Relaxed crystal structures

La2CuSiN4 (P4mm), relaxed in r2SCAN:
{"group": "P4mm", "cell": {"a": 3.706, "c": 7.552}, "sites": [["La", "1a", 0, 0, 0], ["La", "1b", 0.5, 0.5, 0.3565], ["Cu", "1a", 0, 0, 0.5967], ["Si", "1b", 0.5, 0.5, 0.7819], ["N", "1a", 0, 0, 0.3175], ["N", "1b", 0.5, 0.5, 0.0159], ["N", "2c", 0.5, 0, 0.7117]]}

La2CuSiN4 (C2/m), relaxed in r2SCAN:
{"group": "C2/m", "cell": {"a": 7.657, "b": 14.653, "c": 5.355, "beta": 131.7}, "sites": [["La", "8j", 0.2429, 0.3734, 0.4928], ["Cu", "4e", 0.25, 0.25, 0], ["Si", "4i", 0.1847, 0, 0.9278], ["N", "2a", 0, 0, 0], ["N", "2c", 0, 0, 0.5], ["N", "4h", 0, 0.2355, 0.5], ["N", "8j", 0.1699, 0.3963, 0.9298]]}

La2CuSiN4 (I-4), relaxed in r2SCAN:
{"group": "I-4", "cell": {"a": 5.722, "c": 6.589}, "sites": [["Si", "2a", 0, 0, 0], ["Cu", "2c", 0, 0.5, 0.25], ["La", "2b", 0, 0, 0.5], ["La", "2d", 0, 0.5, 0.75], ["N", "8g", 0.1574, 0.2128, 0.1379]]}

La2CuSiN4 (C2/m), relaxed in r2SCAN:
{"group": "C2/m", "cell": {"a": 11.774, "b": 5.486, "c": 9.11, "beta": 126.98}, "sites": [["La", "4i", 0.0052, 0, 0.2432], ["La", "4i", 0.3018, 0, 0.7867], ["Cu", "4i", 0.3591, 0, 0.49], ["Si", "4i", 0.3126, 0, 0.1436], ["N", "4e", 0.25, 0.25, 0], ["N", "4i", 0.0714, 0, 0.5592], ["N", "4i", 0.2155, 0, 0.2342], ["N", "4i", 0.4971, 0, 0.2558]]}

La2CuSiN4 (P-1), relaxed in r2SCAN:
{"group": "P-1", "cell": {"a": 5.598, "b": 5.291, "c": 33.04, "alpha": 94.2, "beta": 90.96, "gamma": 90.22}, "sites": [["La", "2i", 0.2687, 0.5191, 0.0416], ["La", "2i", 0.7575, 0.0145, 0.0342], ["La", "2i", 0.2212, 0.5611, 0.1522], ["La", "2i", 0.7011, 0.0544, 0.1476], ["Si", "2i", 0.1762, 0.0426, 0.094], ["Si", "2i", 0.7924, 0.538, 0.0853], ["N", "2i", 0.9742, 0.2879, 0.0935], ["N", "2i", 0.9856, 0.7877, 0.0933], ["N", "2i", 0.3166, 0.0232, 0.0462], ["N", "2i", 0.7132, 0.5147, 0.0336], ["N", "2i", 0.301, 0.0717, 0.1415], ["N", "2i", 0.5745, 0.5662, 0.12], ["N", "2i", 0.2345, 0.5924, 0.2354], ["N", "2i", 0.7354, 0.0883, 0.2266], ["Cu", "2i", 0.4844, 0.3415, 0.232], ["Cu", "2i", 0.4879, 0.8367, 0.2322], ["Cu", "2i", 0.9854, 0.3412, 0.2318], ["Cu", "2i", 0.9837, 0.8387, 0.232], ["La", "2i", 0.2755, 0.6402, 0.3224], ["La", "2i", 0.7421, 0.1322, 0.3124], ["La", "2i", 0.2038, 0.6883, 0.4351], ["La", "2i", 0.674, 0.2003, 0.4257], ["Si", "2i", 0.1642, 0.1655, 0.3777], ["Si", "2i", 0.7809, 0.6586, 0.3658], ["N", "2i", 0.9696, 0.4089, 0.3708], ["N", "2i", 0.9704, 0.9121, 0.3741], ["N", "2i", 0.3616, 0.1415, 0.3377], ["N", "2i", 0.6877, 0.6436, 0.3153], ["N", "2i", 0.2697, 0.198, 0.4264], ["N", "2i", 0.5614, 0.6628, 0.401], ["N", "2i", 0.9291, 0.4487, 0.4886], ["N", "2i", 0.4488, 0.9171, 0.4913]]}

La2CuSiN4 (P-1), relaxed in r2SCAN:
{"group": "P-1", "cell": {"a": 5.419, "b": 5.596, "c": 31.838, "alpha": 87.8, "beta": 85.11, "gamma": 91.44}, "sites": [["N", "2i", 0.9417, -0.076, 0.0124], ["N", "2i", 0.5911, 0.5356, -0.0101], ["La", "2i", 0.6374, 0.7446, 0.0659], ["La", "2i", 0.0961, 0.2221, 0.0645], ["N", "2i", 0.2939, 0.491, 0.123], ["N", "2i", -0.0436, 0.9099, 0.1168], ["N", "2i", 0.4928, 1.1049, 0.0841], ["N", "2i", 0.7969, 0.4356, 0.1231], ["Si", "2i", 0.5199, 0.2676, 0.1273], ["Si", "2i", 1.0243, 0.6391, 0.1365], ["La", "2i", 0.509, 0.699, 0.1818], ["La", "2i", -0.0044, 0.1583, 0.18], ["N", "2i", 0.4809, 0.1471, 0.1803], ["N", "2i", 1.0069, 0.6614, 0.1916], ["La", "2i", 0.9653, 0.6769, 0.2653], ["La", "2i", 0.4533, 0.1357, 0.2683], ["N", "2i", -0.0679, 0.1203, 0.2679], ["N", "2i", 0.4765, 0.6672, 0.2563], ["Si", "2i", 0.9241, 0.2255, 0.3203], ["Si", "2i", 0.4351, 0.6024, 0.3111], ["N", "2i", 0.6898, 0.4445, 0.3241], ["N", "2i", 0.355, 0.8555, 0.3344], ["N", "2i", 0.8659, 0.0627, 0.366], ["N", "2i", 0.1953, 0.3933, 0.3215], ["La", "2i", 0.9529, 0.675, 0.3809], ["La", "2i", 0.4317, 0.1561, 0.3829], ["N", "2i", 0.8989, 0.6336, 0.4555], ["N", "2i", 0.392, 0.1348, 0.4585], ["Cu", "2i", 0.1429, 0.3868, 0.4668], ["Cu", "2i", 0.6404, 0.3849, 0.4683], ["Cu", "2i", 0.1405, 0.8793, 0.4693], ["Cu", "2i", 0.635, 0.8746, 0.468]]}

La2CuSiN4 (P1), relaxed in r2SCAN:
{"group": "P1", "cell": {"a": 5.409, "b": 5.648, "c": 39.441, "alpha": 89.65, "beta": 86.91, "gamma": 90.77}, "sites": [["N", "1a", 0.946, 0.926, 0.0097], ["N", "1a", 0.441, 0.6805, 0.9863], ["La", "1a", 0.6097, 0.8057, 0.0488], ["La", "1a", 0.0757, 0.2784, 0.0481], ["N", "1a", 0.2856, 0.5623, 0.0955], ["N", "1a", -0.0499, 0.9844, 0.0922], ["N", "1a", 0.4873, 0.175, 0.0637], ["N", "1a", 0.7878, 0.513, 0.0955], ["Si", "1a", 0.5157, 0.3444, 0.0988], ["Si", "1a", 0.0181, 0.7136, 0.1063], ["La", "1a", 0.5133, 0.7874, 0.142], ["La", "1a", -0.0008, 0.244, 0.141], ["N", "1a", 0.4883, 0.2328, 0.1417], ["N", "1a", 0.0098, 0.7385, 0.1509], ["La", "1a", -0.0156, 0.7774, 0.2091], ["La", "1a", 0.4756, 0.2371, 0.2116], ["N", "1a", -0.0443, 0.2164, 0.2125], ["N", "1a", 0.4913, 0.7805, 0.2028], ["Si", "1a", -0.0436, 0.3401, 0.254], ["Si", "1a", 0.464, 0.7137, 0.2465], ["N", "1a", 0.7205, 0.5549, 0.2564], ["N", "1a", 0.396, 0.9627, 0.2678], ["N", "1a", -0.0889, 0.1931, 0.2914], ["N", "1a", 0.2266, 0.508, 0.2542], ["La", "1a", -0.0063, 0.8083, 0.3017], ["La", "1a", 0.4708, 0.2856, 0.3035], ["N", "1a", -0.0426, 0.7862, 0.362], ["N", "1a", 0.4551, 0.2914, 0.3642], ["Cu", "1a", 0.2025, 0.541, 0.3728], ["Cu", "1a", 0.7028, 0.5406, 0.3716], ["Cu", "1a", 0.2003, 1.0344, 0.3805], ["Cu", "1a", 0.7009, 1.0349, 0.375], ["Cu", "1a", 0.4522, 0.3082, 0.4172], ["Cu", "1a", -0.073, 0.308, 0.4182], ["Cu", "1a", 0.4436, 0.7608, 0.4181], ["Cu", "1a", -0.0818, 0.7619, 0.4171], ["Cu", "1a", 0.6683, 0.5237, 0.4596], ["Cu", "1a", 0.1727, 1.0366, 0.448], ["N", "1a", 0.0929, 0.0491, 0.9907], ["N", "1a", 0.2974, 0.5718, 0.0049], ["La", "1a", 0.334, 0.2718, 0.9477], ["La", "1a", 0.8429, 0.8202, 0.9477], ["N", "1a", 0.6392, 0.5124, 0.9031], ["N", "1a", 1.0269, 0.1321, 0.9128], ["N", "1a", 0.532, 0.9816, 0.9131], ["N", "1a", 0.1401, 0.5956, 0.9045], ["Si", "1a", 0.423, 0.7366, 0.8947], ["Si", "1a", 0.9196, 0.374, 0.8939], ["La", "1a", 0.4243, 0.2663, 0.8581], ["La", "1a", 0.9244, 0.8453, 0.8582], ["N", "1a", 0.4241, 0.8024, 0.8508], ["N", "1a", 0.9183, 0.3134, 0.8502], ["N", "1a", 0.1505, 0.6651, 0.6573], ["N", "1a", 0.9127, 0.1337, 0.6338], ["La", "1a", 0.0209, 0.2971, 0.6965], ["La", "1a", 0.5444, 0.7695, 0.6976], ["N", "1a", 0.7401, 0.054, 0.7438], ["N", "1a", 0.4527, 0.3767, 0.7086], ["N", "1a", 0.8984, 0.5937, 0.7352], ["N", "1a", 0.2412, -0.0037, 0.7408], ["Si", "1a", 0.9674, 0.8533, 0.7531], ["Si", "1a", 0.4715, 0.2192, 0.7452], ["La", "1a", 0.9506, 0.332, 0.788], ["La", "1a", 0.4575, 0.7736, 0.7905], ["N", "1a", 0.9625, 0.8122, 0.7973], ["N", "1a", 0.4383, 0.3326, 0.7875], ["N", "1a", 0.2819, 0.7865, 0.6389], ["N", "1a", 0.7915, 0.0008, 0.652], ["La", "1a", 0.5831, 0.9335, 0.5893], ["La", "1a", 0.0984, 0.4667, 0.5932], ["N", "1a", -0.1275, 0.2164, 0.5421], ["N", "1a", 0.1538, 0.8047, 0.5612], ["N", "1a", 0.6424, 0.541, 0.5852], ["N", "1a", 0.3707, 0.2487, 0.5445], ["Si", "1a", 0.6351, 0.4215, 0.5456], ["Si", "1a", 0.1364, 1.05, 0.5368], ["La", "1a", 0.657, 1.0153, 0.491], ["La", "1a", 0.1547, 0.5485, 0.5009], ["N", "1a", 0.6556, 0.6019, 0.5089], ["N", "1a", 0.163, 0.9692, 0.4948]]}

La2CuSiN4 (P21/m), relaxed in r2SCAN:
{"group": "P2_1/m", "cell": {"a": 7.033, "b": 5.323, "c": 6.894, "beta": 85.01}, "sites": [["La", "2e", 0.9569, 0.25, 0.3458], ["La", "2e", 0.6733, 0.25, 0.894], ["Si", "2e", 0.13, 0.25, 0.9016], ["Cu", "2d", 0.5, 0, 0.5], ["N", "2a", 0, 0, 0], ["N", "2e", 0.3473, 0.25, -0.0059], ["N", "2e", 0.0918, 0.25, 0.6559], ["N", "2e", 0.6641, 0.25, 0.5489]]}

La2CuSiN4 (P-1), relaxed in r2SCAN:
{"group": "P-1", "cell": {"a": 5.373, "b": 5.697, "c": 15.888, "alpha": 90.28, "beta": 91.33, "gamma": 90.71}, "sites": [["La", "2i", 0.2154, 0.0689, 0.1976], ["La", "2i", 0.2311, 0.9582, 0.4204], ["La", "2i", 0.2669, 0.5743, 0.6273], ["La", "2i", 0.2788, 0.5155, 0.8562], ["Cu", "1a", 0, 0, 0], ["Cu", "1d", 0.5, 0, 0], ["Cu", "2i", 0.2248, 0.6407, 0.0628], ["Si", "2i", 0.2202, 0.5638, 0.2705], ["Si", "2i", 0.2768, 0.0723, 0.6945], ["N", "2i", 0.0317, 0.2536, 0.7169], ["N", "2i", 0.0656, 0.5656, 0.4793], ["N", "2i", 0.2222, 0.4801, 0.1648], ["N", "2i", 0.2255, 0.3159, 0.3325], ["N", "2i", 0.244, 0.7992, 0.9636], ["N", "2i", 0.2669, 0.9976, 0.586], ["N", "2i", 0.2805, 0.8341, 0.7612], ["N", "2i", 0.4616, 0.7548, 0.2929]]}

La2CuSiN4 (P-1), no spin, relaxed in r2SCAN:
{"group": "P-1", "cell": {"a": 5.281, "b": 5.586, "c": 16.359, "alpha": 81.33, "beta": 89.51, "gamma": 90.33}, "sites": [["La", "2i", 0.2447, 0.702, 0.1858], ["La", "2i", 0.2391, 0.4964, 0.4149], ["La", "2i", 0.2565, 0.0111, 0.6237], ["La", "2i", 0.2554, 0.8189, 0.8411], ["Cu", "1a", 0, 0, 0], ["Cu", "1d", 0.5, 0, 0], ["Cu", "1c", 0, 0.5, 0], ["Cu", "1e", 0.5, 0.5, 0], ["Si", "2i", 0.2405, 0.1578, 0.27], ["Si", "2i", 0.2595, 0.477, 0.6977], ["N", "2i", 0.0087, 0.655, 0.7159], ["N", "2i", 0.0718, 0.0725, 0.4792], ["N", "2i", 0.2459, 0.1254, 0.167], ["N", "2i", 0.2386, 0.8885, 0.3366], ["N", "2i", 0.2497, 0.7452, 0.0092], ["N", "2i", 0.2651, 0.4521, 0.5915], ["N", "2i", 0.2586, 0.2179, 0.7703], ["N", "2i", 0.4886, 0.3419, 0.2872]]}
